Relaxed structures from a DFT study of Si3Ge (P-4m2) with In on 2.08% of the Si sites (7.5×10²⁰ cm⁻³); ordered alloy, periodic array of neutral dopants, site beside 2 Si and 2 Ge, at the undoped r2SCAN lattice

They can include metastable forms, forms that only their symmetry keeps from distorting, and reference structures, such as a clean host or a free molecule. Many lattices were held, and may come from another functional.

A doped cell (16 Ge, 1 In and 47 Si atoms), relaxed in r2SCAN on the undoped crystal's lattice:
64
Lattice="0 0 -10.9852 7.7711 7.7711 5.4926 7.7711 -7.7711 -5.4926" pbc="T T T"
Si 5.842 -3.895 -12.379
Si 9.714 -3.754 -12.296
Ge 3.89 -3.881 -10.985
Ge 7.762 -3.858 -10.947
Ge 11.665 -3.858 -10.947
Si 7.776 -5.828 -9.582
Si 3.876 -1.929 -9.591
Si 7.751 -1.922 -9.554
Si 11.676 -1.922 -9.554
Si 7.794 1.943 -9.579
Si 11.634 1.943 -9.579
Si 5.827 -5.828 -8.244
Si 5.802 -1.916 -8.239
Si 9.714 -1.941 -8.234
In 1.943 1.943 -8.239
Si 5.862 1.943 -8.249
Si 9.714 1.943 -8.235
Si 13.566 1.943 -8.249
Si 5.808 -3.866 -6.924
Si 9.714 -3.891 -6.896
Si 5.814 0.01 -6.887
Si 9.714 -0.001 -6.889
Si 13.613 0.01 -6.887
Si 5.814 3.876 -6.887
Si 9.714 3.886 -6.889
Si 1.943 -0.131 -6.803
Ge 7.744 -3.877 -5.53
Ge 3.894 -0.027 -5.455
Ge 7.767 -0.004 -5.493
Ge 11.661 -0.004 -5.493
Ge 7.767 3.89 -5.493
Si 7.64 -5.828 -4.182
Si 3.905 -1.963 -4.062
Si 7.781 -1.957 -4.099
Si 11.647 -1.957 -4.099
Si 3.88 1.943 -4.089
Si 7.77 1.943 -4.096
Si 11.657 1.943 -4.096
Si 7.781 5.842 -4.099
Si 5.83 1.943 -2.751
Si 9.714 1.943 -2.751
Si 5.855 -1.969 -2.746
Si 1.943 -1.944 -2.742
Si 9.714 -1.909 -2.736
Si 1.943 1.943 -2.746
Si 9.714 5.794 -2.736
Si 5.855 5.855 -2.746
Si 1.943 0.005 -1.404
Si 5.849 -0.02 -1.431
Si 9.714 0.022 -1.406
Si 13.579 -0.02 -1.431
Si 5.849 3.905 -1.431
Si 9.714 3.863 -1.406
Ge 3.913 -0.009 -0.038
Ge 7.772 0.001 0
Ge 11.656 0.001 0
Ge 15.515 -0.009 -0.038
Ge 3.913 3.894 -0.038
Ge 7.772 3.884 0
Ge 11.656 3.884 0
Ge 7.762 7.744 0.038
Si 4.017 1.943 1.31
Si 7.751 5.808 1.431
Si 5.802 5.802 2.746

A doped cell (16 Ge, 1 In and 47 Si atoms), relaxed in r2SCAN on the undoped crystal's lattice:
64
Lattice="0 0 -10.9852 7.7711 7.7711 5.4926 7.7711 -7.7711 -5.4926" pbc="T T T"
In 7.772 -5.822 -15.053
Si 5.8 -3.878 -12.35
Si 9.745 -3.879 -12.351
Ge 7.772 -7.761 -10.986
Ge 3.866 -3.859 -10.957
Ge 7.773 -3.89 -10.987
Ge 11.679 -3.86 -10.957
Si 7.772 -5.825 -9.585
Si 3.861 -1.912 -9.582
Si 7.772 -1.942 -9.589
Si 11.684 -1.912 -9.582
Si 3.923 1.945 -9.579
Si 7.772 1.945 -9.585
Si 11.621 1.945 -9.578
Si 5.81 -1.922 -8.267
Si 9.734 -1.922 -8.267
Si 5.831 -5.828 -8.249
Si 9.713 -5.828 -8.249
Si 1.935 -1.922 -8.231
Si 13.61 -1.921 -8.231
Si 5.85 1.944 -8.243
Si 9.693 1.944 -8.243
Si 2.087 1.946 -8.143
Si 13.458 1.947 -8.143
Si 5.819 -3.862 -6.939
Si 9.726 -3.862 -6.94
Si 1.973 -0.001 -6.857
Si 5.831 0.002 -6.895
Si 9.713 0.002 -6.895
Si 13.572 -0.001 -6.858
Si 5.83 3.888 -6.896
Si 9.713 3.888 -6.896
Ge 7.773 -3.769 -5.604
Ge 3.9 -3.894 -5.505
Ge 11.645 -3.894 -5.506
Ge 3.908 -0.02 -5.464
Ge 7.772 0.015 -5.488
Ge 11.637 -0.02 -5.465
Ge 7.772 3.876 -5.491
Si 3.912 -1.97 -4.091
Si 11.633 -1.969 -4.092
Si 7.773 -1.931 -4.098
Si 3.892 1.946 -4.091
Si 7.773 1.946 -4.086
Si 11.653 1.946 -4.091
Si 7.772 5.821 -4.099
Si 1.962 -1.959 -2.775
Si 5.837 -1.958 -2.739
Si 9.708 -1.958 -2.739
Si 5.83 1.944 -2.742
Si 9.715 1.945 -2.742
Si 1.953 -0.021 -1.444
Si 5.827 -0.005 -1.405
Si 9.719 -0.004 -1.405
Si 13.591 -0.022 -1.445
Si 5.827 3.894 -1.406
Si 9.719 3.894 -1.406
Ge 3.873 0.012 -0.012
Ge 7.773 0.002 -0.005
Ge 11.672 0.013 -0.01
Ge 7.773 3.887 -0.007
Si 7.772 5.83 1.395
Si 5.811 5.812 2.717
Ge 7.772 7.666 5.385
